Relaxed structures from a DFT study of a free-standing 0.62 nm thick (111) film of Cu (Fm-3m); 3 atomic layers

They can include metastable forms, forms that only their symmetry keeps from distorting, and reference structures, such as a clean host or a free molecule. Many lattices were held, and may come from another functional.

A film (3 Cu atoms), relaxed in PBEsol:
3
Lattice="2.5284 0 0 1.2642 2.1896 0 0 0 19.1" pbc="T T F"
Cu 2.528 1.46 7.529
Cu 1.264 0.73 9.55
Cu 0 0 11.571

A film (3 Cu atoms), relaxed in r2SCAN:
3
Lattice="2.5284 0 0 1.2642 2.1896 0 0 0 19.1" pbc="T T F"
Cu 2.528 1.46 7.512
Cu 1.264 0.73 9.55
Cu 0 0 11.588
